Relaxed crystal structures

BaSmFe2O5 (P4/mmm), relaxed in r2SCAN:
{"group": "P4/mmm", "cell": {"a": 3.938, "c": 7.522}, "sites": [["Ba", "1a", 0, 0, 0], ["Sm", "1b", 0, 0, 0.5], ["Fe", "2h", 0.5, 0.5, 0.2671], ["O", "1c", 0.5, 0.5, 0], ["O", "4i", 0, 0.5, 0.3039]]}

BaSmMn2O6 (P4/mmm), relaxed in r2SCAN:
{"group": "P4/mmm", "cell": {"a": 3.872, "c": 7.737}, "sites": [["Ba", "1a", 0, 0, 0], ["Sm", "1b", 0, 0, 0.5], ["Mn", "2h", 0.5, 0.5, 0.255], ["O", "1c", 0.5, 0.5, 0], ["O", "1d", 0.5, 0.5, 0.5], ["O", "4i", 0, 0.5, 0.2752]]}

BaSmCo2O6 (P4/mmm), relaxed in r2SCAN:
{"group": "P4/mmm", "cell": {"a": 3.89, "c": 7.439}, "sites": [["Ba", "1a", 0, 0, 0], ["Sm", "1b", 0, 0, 0.5], ["Co", "2h", 0.5, 0.5, 0.2526], ["O", "1c", 0.5, 0.5, 0], ["O", "1d", 0.5, 0.5, 0.5], ["O", "4i", 0, 0.5, 0.2747]]}

BaSmCo2O5 (Pmmm), relaxed in r2SCAN:
{"group": "Pmmm", "cell": {"a": 3.812, "b": 4.068, "c": 7.471}, "sites": [["Ba", "1a", 0, 0, 0], ["Sm", "1c", 0, 0, 0.5], ["Co", "2t", 0.5, 0.5, 0.2486], ["O", "1f", 0.5, 0.5, 0], ["O", "2r", 0, 0.5, 0.3114], ["O", "2s", 0.5, 0, 0.3001]]}

BaSmNi2O6 (P4/mmm), relaxed in r2SCAN:
{"group": "P4/mmm", "cell": {"a": 3.812, "c": 7.691}, "sites": [["Ba", "1a", 0, 0, 0], ["Sm", "1b", 0, 0, 0.5], ["Ni", "2h", 0.5, 0.5, 0.2508], ["O", "1c", 0.5, 0.5, 0], ["O", "1d", 0.5, 0.5, 0.5], ["O", "4i", 0, 0.5, 0.2807]]}

BaSmMn2O6 (Imm2), relaxed in r2SCAN:
{"group": "Imm2", "cell": {"a": 5.499, "b": 7.722, "c": 5.511}, "sites": [["Ba", "2a", 0, 0, 0], ["Sm", "2b", 0, 0.5, 0.0136], ["Mn", "4d", 0, 0.2497, 0.4996], ["O", "2a", 0, 0, 0.4683], ["O", "2b", 0, 0.5, 0.5771], ["O", "8e", 0.2347, 0.2806, 0.2322]]}

BaSm2NiO5 (Immm), relaxed in r2SCAN:
{"group": "Immm", "cell": {"a": 3.807, "b": 5.871, "c": 11.554}, "sites": [["Ni", "2a", 0, 0, 0], ["Ba", "2c", 0.5, 0.5, 0], ["Sm", "4j", 0.5, 0, 0.2022], ["O", "8l", 0, 0.2406, 0.1456], ["O", "2b", 0.5, 0, 0]]}

BaSmNi2O5 (P4/mmm), relaxed in r2SCAN:
{"group": "P4/mmm", "cell": {"a": 3.875, "c": 7.523}, "sites": [["Ba", "1a", 0, 0, 0], ["Sm", "1b", 0, 0, 0.5], ["Ni", "2h", 0.5, 0.5, 0.2579], ["O", "1c", 0.5, 0.5, 0], ["O", "4i", 0, 0.5, 0.3044]]}

BaSmCu2O5 (P4/mmm), relaxed in r2SCAN:
{"group": "P4/mmm", "cell": {"a": 3.89, "c": 7.552}, "sites": [["Ba", "1a", 0, 0, 0], ["Sm", "1b", 0, 0, 0.5], ["Cu", "2h", 0.5, 0.5, 0.2642], ["O", "1c", 0.5, 0.5, 0], ["O", "4i", 0, 0.5, 0.3051]]}
